Relaxed point defects in Sc9K2NaIn6Se18 (Cmcm)

Each is one defect in a periodic cell, named by the atoms that it adds and removes. Nearby atoms may have rearranged, and its site needn't be the most stable one. Unless it was free, the lattice is the bulk crystal's, which may come from another functional.

In in place of one Se atom (In13K4Na2Sc18Se35, charge +2, atomic moments summing to 0.6 μB), relaxed in r2SCAN+rVV10:
72
Lattice="-11.7165 0 0 -5.8582 10.1497 0 0 0 -15.0931" pbc="T T T"
Sc -1.952 3.358 -15.069
Sc -9.763 3.395 -15.032
Se -3.91 2.088 -13.623
Se -11.72 2.183 -13.58
Se -13.675 5.653 -13.581
Se -9.703 5.709 -13.618
Se -5.893 5.658 -13.625
Se -15.631 9.032 -13.607
Se -11.574 9.077 -13.625
Se -7.775 2.236 -13.532
In -8.566 9.333 -13.04
Na -5.851 1.107 -11.355
In -7.72 4.506 -11.354
In -9.7 1.084 -11.335
In -3.876 4.445 -11.344
K -11.649 4.498 -11.344
In -13.607 7.902 -11.326
K -5.848 7.893 -11.301
In -1.937 1.231 -11.001
In -9.8 7.835 -10.84
Se -11.698 2.21 -9.072
Se -7.769 2.237 -9.117
Se -3.904 2.197 -9.104
Se -13.662 5.662 -9.082
Se -11.661 9.045 -9.099
Se -5.834 5.62 -9.035
Se -9.72 5.668 -9.025
Se -15.574 9.022 -9.047
Se -7.824 9.027 -9.002
Sc -13.66 3.386 -7.575
Sc -9.721 3.356 -7.58
Sc -5.845 3.37 -7.562
Sc -13.649 10.148 -7.554
Sc -15.584 6.768 -7.538
Sc -11.72 6.768 -7.516
Sc -7.766 6.761 -7.492
Sc -17.534 10.127 -7.529
Sc -9.753 10.147 -7.473
Se -9.72 1.116 -6.067
Se -1.938 1.129 -6.051
Se -11.697 4.509 -6.087
Se -7.807 4.482 -6.062
Se -3.865 4.481 -6.062
Se -5.856 1.118 -5.973
Se -13.631 7.91 -5.99
Se -9.76 7.885 -5.966
Se -5.819 7.906 -6.018
In -7.868 2.293 -3.924
In -3.86 2.285 -3.915
K -11.697 2.279 -3.786
In -9.831 5.611 -3.84
K -5.833 5.632 -3.768
In -15.605 9.018 -3.781
Na -11.743 9.004 -3.849
In -7.778 9.045 -3.818
In -13.637 5.634 -3.722
Se -5.997 1.184 -1.706
Se -9.775 7.87 -1.642
Se -9.714 1.142 -1.52
Se -1.927 1.112 -1.523
Se -11.709 4.508 -1.468
Se -7.824 4.468 -1.528
Se -3.883 4.482 -1.487
Se -13.632 7.917 -1.55
Se -5.874 7.935 -1.479
Sc -4.086 0.081 -0.428
Sc -7.838 6.673 -0.152
Sc -11.612 0.074 -0.105
Sc -7.815 0.007 -0.008
Sc -5.867 3.373 -0.016
Sc -15.595 6.764 -0.027
Sc -11.702 6.763 -0.014

In in place of one Se atom (In13K4Na2Sc18Se35, charge -2, atomic moments summing to 0.5 μB), loosely relaxed in r2SCAN+rVV10:
72
Lattice="-11.7165 0 0 -5.8582 10.1497 0 0 0 -15.0931" pbc="T T T"
Se -13.678 5.597 -13.709
Se -9.78 5.606 -13.704
Se -15.647 9.001 -13.709
Se -7.774 9.01 -13.695
Se -11.712 2.21 -13.583
Se -7.787 2.212 -13.573
Se -3.925 2.214 -13.582
Se -5.862 5.618 -13.649
In -11.686 8.97 -13.071
In -13.907 7.804 -11.602
In -9.485 7.823 -11.541
In -2.072 1.152 -11.357
In -9.586 1.114 -11.336
K -11.715 4.582 -11.327
In -3.806 4.931 -11.313
In -7.896 4.991 -11.31
K -5.839 7.987 -11.316
Na -5.838 1.414 -11.16
Se -11.706 2.228 -9.086
Se -7.792 2.246 -9.067
Se -3.919 2.241 -9.065
Se -9.781 5.646 -8.956
Se -5.85 5.642 -9.002
Se -13.658 5.653 -8.955
Se -15.58 9.021 -8.987
Se -11.711 9.014 -9.023
Se -7.855 9.025 -9.005
Sc -13.656 3.362 -7.556
Sc -5.856 10.143 -7.556
Sc -9.762 3.359 -7.549
Sc -5.851 3.361 -7.54
Sc -15.601 6.778 -7.489
Sc -11.716 6.801 -7.493
Sc -7.83 6.77 -7.5
Sc -13.626 10.136 -7.538
Sc -9.793 10.139 -7.528
Se -9.736 1.114 -6.035
Se -5.859 1.115 -5.951
Se -1.968 1.115 -6.045
Se -11.715 4.505 -6.023
Se -7.82 4.48 -6.039
Se -3.884 4.472 -6.029
Se -5.865 7.913 -6.001
Se -13.651 7.906 -5.917
Se -9.775 7.898 -5.925
K -11.719 2.22 -3.791
In -7.824 2.247 -3.774
In -3.912 2.217 -3.776
In -13.659 5.604 -3.77
In -9.788 5.599 -3.758
K -5.862 5.597 -3.791
In -15.636 9.02 -3.796
Na -11.72 9.037 -3.754
In -7.843 9.044 -3.783
Se -5.849 1.084 -1.598
Se -13.652 7.893 -1.604
Se -9.782 7.888 -1.611
Se -5.866 7.888 -1.585
Se -9.714 1.107 -1.537
Se -1.979 1.105 -1.534
Se -3.899 4.45 -1.535
Se -11.704 4.474 -1.539
Se -7.81 4.457 -1.519
Sc -11.728 6.749 -0.062
Sc -7.819 6.741 -0.074
Sc -3.914 6.742 -0.083
Sc -5.855 10.146 -0.062
Sc -9.748 3.327 -0.011
Sc -5.852 3.312 -0.003
Sc -1.953 3.323 -0.017
Sc -13.63 10.1 0.001
Sc -9.785 10.108 -0.003

In in place of one Sc atom (In13K4Na2Sc17Se36, charge -2), loosely relaxed in r2SCAN+rVV10:
72
Lattice="-11.7165 0 0 -5.8582 10.1497 0 0 0 -15.0931" pbc="T T T"
Sc -7.807 0.001 -15.077
Sc -9.742 3.406 -15.066
Sc -1.954 3.373 -15.081
Sc -11.725 6.794 -15.091
Se -11.711 2.232 -13.588
Se -3.94 2.236 -13.568
Se -13.691 5.644 -13.611
Se -9.87 5.613 -13.572
Se -5.767 5.573 -13.587
Se -15.604 9.008 -13.597
Se -7.781 2.25 -13.514
Se -11.735 9.057 -13.506
Se -7.848 9.133 -13.541
In -1.996 1.23 -11.46
In -3.846 4.43 -11.502
In -7.734 4.583 -11.439
In -9.698 7.889 -11.441
In -9.746 1.105 -11.315
Na -5.847 1.115 -11.295
K -11.762 4.494 -11.287
In -13.658 7.894 -11.288
K -5.866 7.873 -11.333
Se -11.708 2.221 -9.062
Se -3.944 2.23 -9.076
Se -7.786 2.253 -9.131
Se -11.709 9.035 -9.124
Se -5.845 5.63 -9.015
Se -13.695 5.666 -9.021
Se -9.739 5.663 -9.047
Se -15.6 9.016 -9.048
Se -7.828 9.024 -9.04
Sc -7.792 0.006 -7.567
Sc -9.749 3.384 -7.576
Sc -1.959 3.364 -7.576
Sc -11.705 6.78 -7.553
Sc -5.864 3.37 -7.544
Sc -15.621 6.777 -7.503
Sc -7.808 6.771 -7.516
Sc -9.77 10.139 -7.55
Sc -5.861 10.139 -7.544
Se -9.737 1.128 -6.092
Se -11.716 4.523 -6.06
Se -5.86 1.102 -6.002
Se -1.972 1.119 -6.047
Se -7.828 4.482 -6.038
Se -3.878 4.477 -6.03
Se -13.633 7.916 -6.007
Se -9.786 7.906 -5.986
Se -5.846 7.923 -5.995
K -11.694 2.243 -3.789
In -3.915 2.212 -3.8
K -5.867 5.625 -3.768
In -13.633 5.658 -3.783
Na -11.762 9.059 -3.794
In -9.773 5.665 -3.673
In -7.841 9.003 -3.659
In -15.531 9.093 -3.657
In -7.831 2.173 -3.645
Se -5.878 1.093 -1.563
Se -7.815 4.376 -1.565
Se -13.637 7.931 -1.555
Se -9.914 7.985 -1.603
Se -5.704 7.998 -1.635
Se -9.757 1.146 -1.451
Se -1.972 1.117 -1.507
Se -11.714 4.529 -1.51
Se -3.864 4.479 -1.537
Sc -3.937 0.003 -0.002
Sc -5.851 3.347 -0.023
Sc -15.581 6.767 -0.05
In -7.791 6.794 -0.046
Sc -5.862 10.14 0.001

In in place of one Sc atom (In13K4Na2Sc17Se36, charge -1, atomic moments summing to 0.6 μB), relaxed in r2SCAN+rVV10:
72
Lattice="-11.7165 0 0 -5.8582 10.1497 0 0 0 -15.0931" pbc="T T T"
Sc -7.802 -0.001 -15.08
Sc -3.924 0.011 -15.09
Sc -9.746 3.39 -15.066
Sc -1.959 3.376 -15.075
Se -11.712 2.235 -13.576
Se -9.814 5.632 -13.589
Se -5.802 5.598 -13.607
Se -13.686 5.652 -13.599
Se -15.599 9.015 -13.6
Se -7.834 9.078 -13.572
Se -7.781 2.245 -13.518
Se -3.93 2.241 -13.538
Se -11.723 9.05 -13.515
In -1.969 1.143 -11.397
In -3.909 4.488 -11.443
In -7.751 4.556 -11.395
In -9.72 7.89 -11.386
In -9.738 1.1 -11.308
Na -5.853 1.108 -11.295
K -11.738 4.514 -11.297
In -13.659 7.905 -11.282
K -5.858 7.876 -11.328
Se -11.709 2.224 -9.074
Se -7.788 2.25 -9.125
Se -3.937 2.237 -9.103
Se -11.711 9.04 -9.12
Se -5.848 5.63 -9.016
Se -13.695 5.67 -9.034
Se -9.74 5.662 -9.048
Se -15.601 9.017 -9.041
Se -7.827 9.022 -9.04
Sc -7.796 0.004 -7.561
Sc -9.748 3.383 -7.576
Sc -1.962 3.368 -7.586
Sc -11.706 6.781 -7.554
Sc -9.769 10.147 -7.555
Sc -5.86 3.369 -7.549
Sc -15.618 6.775 -7.505
Sc -7.813 6.768 -7.517
Sc -5.859 10.145 -7.544
Se -9.737 1.129 -6.076
Se -1.973 1.125 -6.057
Se -11.719 4.521 -6.07
Se -5.858 1.105 -5.999
Se -7.826 4.481 -6.042
Se -3.88 4.476 -6.038
Se -13.635 7.914 -5.997
Se -9.783 7.909 -5.988
Se -5.854 7.922 -6.003
In -3.912 2.22 -3.802
K -11.704 2.251 -3.785
K -5.863 5.624 -3.773
In -13.637 5.65 -3.794
Na -11.729 9.049 -3.806
In -7.823 2.214 -3.694
In -9.792 5.648 -3.725
In -7.843 9.031 -3.711
In -15.578 9.062 -3.709
Se -5.863 1.098 -1.561
Se -13.631 7.927 -1.56
Se -9.866 7.961 -1.591
Se -5.771 7.964 -1.591
Se -9.748 1.14 -1.47
Se -1.966 1.128 -1.497
Se -7.818 4.42 -1.543
Se -11.715 4.523 -1.496
Se -3.87 4.482 -1.523
In -7.809 6.785 -0.057
Sc -11.71 0.002 0.001
Sc -5.843 3.346 -0.012
Sc -15.577 6.772 -0.044
Sc -11.725 6.79 0

One Na vacancy (In36K12Na5Sc54Se108, charge -1), relaxed in r2SCAN+rVV10:
215
Lattice="11.7165 0 -15.0931 -5.8582 -10.1497 -15.0931 -5.8582 10.1497 -15.0931" pbc="T T T"
Se 0.003 2.237 -39.273
Se -1.971 -1.136 -39.224
Se 1.97 -1.137 -39.222
Sc 1.969 3.382 -37.769
Sc 1.967 -3.385 -37.693
Sc -3.909 0.003 -37.735
Sc 0 0.003 -37.735
Se -0.002 -2.229 -36.199
Se -1.972 1.131 -36.243
Se 1.972 1.13 -36.246
K -0.001 -4.526 -33.95
In 3.936 -4.524 -33.958
Na -5.857 -1.12 -33.957
In -1.971 -1.104 -33.957
In 1.963 -1.105 -33.958
In -3.898 2.238 -33.958
In 3.891 2.241 -33.958
K -0.007 2.258 -33.961
In 1.921 5.625 -33.957
Se 3.929 -2.243 -31.774
Se 1.973 -5.663 -31.685
Se -3.933 -2.235 -31.748
Se -0.002 -2.233 -31.718
Se -5.856 1.104 -31.746
Se -1.974 1.131 -31.67
Se 1.966 1.127 -31.694
Se -0.009 4.525 -31.664
Se 3.889 4.493 -31.708
Sc -5.857 -3.369 -30.175
Sc -1.968 -3.379 -30.215
Sc 1.973 -3.376 -30.22
Sc -7.804 0.002 -30.182
Sc -3.912 -0.003 -30.18
Sc 0.007 0.002 -30.185
Sc 3.919 0.003 -30.203
Sc -5.854 3.368 -30.185
Sc 1.975 3.375 -30.169
Sc 3.896 6.764 -30.22
Sc 3.893 -6.767 -30.146
Sc -1.962 3.377 -30.146
Se -3.888 -4.49 -28.678
Se 0.002 -4.518 -28.708
Se 3.891 -4.477 -28.685
Se -9.743 -1.136 -28.694
Se -1.967 -1.132 -28.693
Se 1.986 -1.126 -28.706
Se 5.859 -1.114 -28.685
Se 0.011 2.229 -28.653
Se 3.931 2.24 -28.68
Se 5.86 5.613 -28.719
Se -1.965 5.662 -28.678
Se 1.98 5.657 -28.686
Se 3.891 9.013 -28.694
Se 1.92 -7.912 -28.618
Se 5.858 -7.913 -28.644
Se -5.86 -1.103 -28.618
Se -7.776 2.238 -28.617
Se -3.936 2.234 -28.616
In 3.892 -9.045 -26.411
In -1.916 -5.627 -26.412
In 1.941 -5.614 -26.413
K 5.861 -5.598 -26.412
In -7.82 -2.257 -26.411
In -3.892 -2.238 -26.412
K 0.029 -2.247 -26.412
In 3.986 -2.118 -26.425
In -9.744 1.102 -26.413
Na -5.856 1.116 -26.41
In -1.944 1.112 -26.411
In 2.118 1.115 -26.403
In 4 4.392 -26.421
In -3.934 4.521 -26.412
K 0.019 4.523 -26.412
In 1.969 7.891 -26.413
K 5.862 7.857 -26.411
Se -1.921 -7.914 -24.207
Se 1.919 -7.912 -24.208
Se -5.857 -1.103 -24.202
Se -7.776 2.238 -24.206
Se -3.938 2.235 -24.206
Se 0.013 2.23 -24.172
Se 0.005 9.046 -24.204
Se -7.835 -4.492 -24.138
Se -3.89 -4.488 -24.145
Se 0.005 -4.52 -24.118
Se 3.891 -4.476 -24.138
Se 7.828 -4.478 -24.139
Se -1.968 -1.134 -24.131
Se 1.986 -1.126 -24.119
Se 5.86 -1.114 -24.14
Se 3.931 2.242 -24.144
Se 7.787 2.24 -24.144
Se -5.857 5.632 -24.117
Se 5.861 5.614 -24.103
Se -1.967 5.661 -24.147
Se 1.978 5.656 -24.137
Sc -3.892 -6.772 -22.676
Sc 3.893 -6.77 -22.68
Sc -1.961 3.374 -22.678
Sc 1.975 3.374 -22.653
Sc -0.001 -6.782 -22.638
Sc -5.86 -3.37 -22.645
Sc -1.966 -3.382 -22.609
Sc 1.972 -3.375 -22.603
Sc 5.861 -3.36 -22.624
Sc -7.806 -0.001 -22.641
Sc -3.908 -0.002 -22.639
Sc 0.007 0 -22.639
Sc 3.919 0.003 -22.623
Sc 7.8 0.002 -22.622
Sc -5.855 3.37 -22.636
Sc 5.86 3.36 -22.616
Sc -3.887 6.77 -22.607
Sc 0.002 6.78 -22.647
Sc 3.894 6.765 -22.604
Se -5.846 -5.625 -21.157
Se 5.857 -5.64 -21.16
Se -1.969 1.131 -21.152
Se -0.008 4.527 -21.157
Se 0.001 -9.046 -21.076
Se -1.966 -5.665 -21.139
Se 1.973 -5.667 -21.139
Se -7.778 -2.237 -21.072
Se -3.932 -2.24 -21.074
Se -0.001 -2.236 -21.107
Se -5.857 1.105 -21.08
Se 1.967 1.124 -21.128
Se -7.828 4.488 -21.139
Se -3.883 4.486 -21.14
Se 3.886 4.495 -21.114
Se 7.832 4.492 -21.113
Se -1.921 7.916 -21.075
Se 1.922 7.914 -21.076
Se 3.931 -2.244 -21.05
Se 7.793 -2.244 -21.05
Se 5.859 1.103 -21.043
K -5.853 -7.892 -18.862
In -1.962 -7.911 -18.864
In -3.933 -4.524 -18.863
K 0 -4.532 -18.865
In 3.933 -4.522 -18.866
Na -5.858 -1.121 -18.872
In -1.963 -1.106 -18.863
In 1.962 -1.109 -18.867
Na 5.863 -1.12 -18.854
In 9.752 -1.104 -18.865
In -3.894 2.238 -18.867
In 3.894 2.24 -18.863
In 7.824 2.239 -18.864
K 0 2.265 -18.865
K -5.857 5.623 -18.874
In -1.925 5.633 -18.861
In 1.923 5.633 -18.867
In -3.89 9.043 -18.865
Se -3.926 -2.244 -16.679
Se 3.936 -2.24 -16.655
Se 7.783 -2.238 -16.656
Se -5.856 1.103 -16.686
Se -1.919 7.914 -16.654
Se -3.883 -9.02 -16.58
Se -1.969 -5.667 -16.59
Se 1.97 -5.666 -16.591
Se -5.854 -5.641 -16.57
Se 0.004 -2.235 -16.622
Se -1.963 1.124 -16.6
Se 1.972 1.13 -16.578
Se 5.861 1.104 -16.65
Se 9.748 1.131 -16.575
Se -3.884 4.494 -16.616
Se 0.01 4.527 -16.572
Se 3.887 4.487 -16.59
Se -5.854 7.92 -16.624
Sc -5.856 -10.148 -15.088
Sc -3.89 -6.769 -15.051
Sc -5.857 -3.361 -15.107
Sc -1.969 -3.376 -15.126
Sc 1.969 -3.382 -15.122
Sc 5.863 -3.37 -15.084
Sc -3.915 0.004 -15.107
Sc -0.003 0.001 -15.091
Sc 3.912 -0.003 -15.091
Sc 7.809 -0.001 -15.089
Sc -5.856 3.36 -15.113
Sc -1.973 3.373 -15.075
Sc 1.965 3.375 -15.054
Sc 5.858 3.37 -15.095
Sc -3.891 6.764 -15.126
Se -3.888 -4.477 -13.593
Se -0.002 -4.52 -13.612
Se -1.982 -1.127 -13.61
Se 1.972 -1.135 -13.601
Se -3.929 2.241 -13.585
Se -0.008 2.23 -13.559
Se -1.975 5.656 -13.593
Se 5.86 -1.103 -13.528
Se 3.94 2.235 -13.525
In -1.934 -5.613 -11.318
K -0.019 -2.248 -11.319
In 3.9 -2.238 -11.318
In -3.976 -2.121 -11.31
In -2.105 1.118 -11.328
In 1.952 1.111 -11.32
Na 5.859 1.117 -11.319
In -3.991 4.389 -11.303
K -0.012 4.524 -11.318
Se -0.007 2.23 -9.078
Se -1.982 -1.124 -9.027
Se 1.97 -1.132 -9.037
Sc -1.972 3.375 -7.562
Sc -1.97 -3.376 -7.512
Sc -0.003 0.002 -7.545
Sc 3.914 -0.003 -7.549
Se 1.977 1.13 -6.057
Se 0.004 -2.233 -6.013
Se -1.962 1.126 -6.037
